Relaxed structures: Zn0.4375Cd0.5625Se/Cd0.6875Mg0.3125S on Zn0.625Cd0.375Se(001)

Each layer is strained to the substrate's lattice, and an alloy is one quasirandom cell.

Bulk Cd0.6875Mg0.3125S, strained in its (001) plane (11 Cd, 5 Mg and 16 S atoms), relaxed in r2SCAN+rVV10:
32
Lattice="8.235 0 0 0 8.235 0 0 0 11.501" pbc="T T T"
Cd 4.131 4.136 0.638
Cd 8.231 4.129 0.661
Mg 4.119 8.233 0.681
Cd 8.223 8.221 0.683
S 2.114 0 2.09
S 2.068 4.115 2.114
S 6.176 4.119 2.134
S 6.11 8.232 2.106
Cd 2.08 2.053 3.593
Cd 6.154 2.052 3.6
Cd 2.085 6.179 3.589
Cd 6.157 6.181 3.596
S 0.002 6.175 5.035
S 0.001 2.061 5.051
S 4.114 2.118 5.118
S 4.121 6.105 5.104
Mg 4.118 4.118 6.542
Cd 8.219 4.125 6.538
Cd 4.13 8.223 6.499
Cd 8.227 8.228 6.515
S 2.113 4.182 7.94
S 6.11 4.119 7.98
S 2.063 8.172 7.965
S 6.176 8.232 8.006
Cd 2.091 2.063 9.347
Mg 6.174 2.059 9.323
Mg 6.148 6.176 9.337
Mg 2.062 6.176 9.368
S 8.185 2.056 10.708
S 8.219 6.177 10.662
S 4.113 6.25 10.723
S 4.195 1.998 10.769

A superlattice of the two layers (32 Cd, 6 Mg, 24 S, 24 Se and 10 Zn atoms), relaxed in r2SCAN:
96
Lattice="8.235 0 0 0 8.235 0 0 0 35.3053" pbc="T T T"
Zn 0.028 0.026 0.694
Cd 4.084 0.022 0.723
Zn 0.027 4.093 0.715
Cd 4.08 4.097 0.758
Se 6.29 0 2.117
Se 1.939 0.092 2.221
Se 6.298 4.119 2.158
Se 1.925 4.012 2.265
Zn 1.984 2.029 3.709
Cd 2.001 6.188 3.745
Cd 6.228 2.041 3.755
Cd 6.247 6.197 3.754
Se 3.981 2.053 5.126
Se 0.122 1.936 5.296
Se 4.121 6.171 5.285
Se 0.008 6.287 5.449
Cd 4.063 0.049 6.845
Cd 0.034 4.063 6.821
Cd 4.051 4.058 6.837
Zn 0.037 0.04 6.85
Se 6.287 0.124 8.272
Se 1.929 0.002 8.407
Se 6.176 4 8.379
Se 2.026 4.116 8.513
Zn 1.986 2.033 9.807
Zn 6.253 2.032 9.801
Zn 1.98 6.202 9.81
Cd 6.253 6.208 9.799
Se 4.118 2.021 11.019
Se 4.001 6.192 11.15
Se 0.002 2.054 11.279
Se 0.117 6.177 11.404
Zn 0.033 0.036 12.713
Cd 4.063 0.04 12.718
Zn 0.033 4.077 12.72
Cd 4.06 4.059 12.663
Se 6.275 0.005 14.107
Se 6.258 4.11 14.1
Se 1.94 0.117 14.25
Se 1.958 3.983 14.248
Cd 6.187 2.058 15.738
Cd 2.041 6.169 15.71
Cd 6.203 6.175 15.714
Zn 2.026 2.044 15.75
Se 4.002 1.992 17.205
Se 0.097 2.052 17.246
Se 4.122 6.246 17.309
Se 0.002 6.181 17.352
Cd 4.101 4.089 18.799
Cd 0.013 0.035 18.929
Mg 4.096 0.03 18.854
Cd 0.02 4.086 18.898
S 2.143 0.013 20.318
S 6.09 0.031 20.272
S 2.088 4.106 20.345
S 6.152 4.089 20.298
Cd 6.152 6.18 21.734
Cd 2.091 2.056 21.822
Cd 6.15 2.057 21.806
Cd 2.092 6.18 21.79
S 8.232 2.062 23.249
S 8.22 6.18 23.2
S 4.127 2.12 23.329
S 4.144 6.113 23.278
Mg 4.136 4.134 24.701
Cd 8.221 4.137 24.717
Cd 4.141 8.218 24.686
Cd 8.222 8.222 24.699
S 6.107 4.126 26.147
S 2.133 4.188 26.091
S 2.069 8.171 26.134
S 6.177 0 26.192
Cd 2.106 2.071 27.5
Mg 6.155 2.071 27.484
Mg 2.092 6.171 27.514
Mg 6.149 6.174 27.496
S 8.18 2.069 28.824
S 8.234 6.172 28.763
S 4.199 2.002 28.945
S 4.127 6.246 28.881
Cd 4.146 4.144 30.316
Cd 8.226 4.14 30.267
Mg 4.137 8.223 30.332
Cd 8.221 8.218 30.263
S 2.041 4.13 31.733
S 2.091 8.228 31.678
S 6.15 8.212 31.731
S 6.213 4.146 31.788
Cd 2.008 2.047 33.166
Cd 6.238 2.046 33.198
Cd 2.011 6.194 33.198
Cd 6.246 6.196 33.276
S 4.111 2.068 34.559
S 4.098 6.169 34.615
S 0.018 2.059 34.758
S 0.044 6.179 34.816
